Relaxed structures: GaSb/In0.3125Al0.375Ga0.3125As0.6875Sb0.3125 on GaSb(001)

Each layer is strained to the substrate's lattice, and an alloy is one quasirandom cell.

A superlattice of the two layers (Al9As17Ga32In7Sb31), relaxed in r2SCAN:
96
Lattice="8.6394 0 0 0 8.6394 0 0 0 35.6076" pbc="T T T"
Ga 0 4.249 0.748
Ga 4.32 8.562 0.699
Ga 0 0.111 0.756
Ga 4.32 4.432 0.757
Sb 2.173 0.015 2.263
Sb 6.467 0.015 2.263
Sb 2.159 4.331 2.281
Sb 6.481 4.331 2.281
Ga 2.191 2.167 3.803
Ga 6.448 2.167 3.803
Ga 2.136 6.496 3.802
Ga 6.503 6.496 3.802
Sb 0 2.162 5.308
Sb 4.32 6.487 5.315
Sb 4.32 2.166 5.361
Sb 0 6.488 5.354
Ga 0 0.014 6.866
Ga 0 4.313 6.864
Ga 4.32 4.335 6.867
Ga 4.32 8.634 6.869
Sb 2.158 0.001 8.398
Sb 6.481 0.001 8.398
Sb 2.161 4.32 8.4
Sb 6.478 4.32 8.4
Ga 2.163 2.157 9.933
Ga 6.477 2.157 9.933
Ga 2.159 6.481 9.931
Ga 6.48 6.481 9.931
Sb 4.32 2.144 11.467
Sb 0 2.162 11.464
Sb 0 6.472 11.458
Sb 4.32 6.489 11.466
Ga 0 4.321 13.003
Ga 4.32 4.314 12.974
Ga 0 8.631 12.982
Ga 4.32 8.637 13.029
Sb 2.175 4.313 14.516
Sb 6.465 4.313 14.516
Sb 2.134 8.627 14.541
Sb 6.506 8.627 14.541
Ga 2.138 2.163 16.058
Ga 6.501 2.163 16.058
Ga 2.169 6.454 16.069
Ga 6.471 6.454 16.069
Sb 4.32 2.074 17.537
Sb 0 2.246 17.62
Sb 0 6.358 17.584
Sb 4.32 6.534 17.606
Al 4.32 0.021 19.192
In 4.32 4.265 19.238
In 0 8.602 19.213
Ga 0 4.32 19.269
As 2.278 8.626 20.605
As 6.362 8.626 20.605
As 2.075 4.29 20.695
As 6.565 4.29 20.695
Al 2.276 6.496 21.939
Al 6.364 6.496 21.939
Ga 2.108 2.096 21.984
Ga 6.531 2.096 21.984
As 0 1.986 23.329
Sb 0 6.589 23.295
As 4.32 6.503 23.389
Sb 4.32 2.14 23.479
In 0 4.206 24.736
Ga 4.32 4.447 24.791
Ga 0 0.039 24.889
Al 4.32 8.502 24.95
As 2.125 8.56 26.271
As 6.515 8.56 26.271
Sb 2.235 4.392 26.363
Sb 6.405 4.392 26.363
Al 2.045 6.609 27.799
Al 6.594 6.609 27.799
In 2.181 2.043 27.879
In 6.459 2.043 27.879
As 0 6.442 29.213
Sb 4.32 6.648 29.239
As 4.32 2.012 29.413
As 0 2.236 29.378
In 4.32 4.27 30.749
Ga 0 4.375 30.7
In 0 8.612 30.77
Al 4.32 0.089 30.898
As 2.227 0.015 32.239
As 6.412 0.015 32.239
As 2.05 4.341 32.159
As 6.589 4.341 32.159
Ga 2.046 2.193 33.511
Ga 6.594 2.193 33.511
Al 2.244 6.48 33.501
Al 6.395 6.48 33.501
As 0 2.176 34.945
Sb 4.32 2.212 34.907
Sb 0 6.503 34.937
As 4.32 6.462 34.899
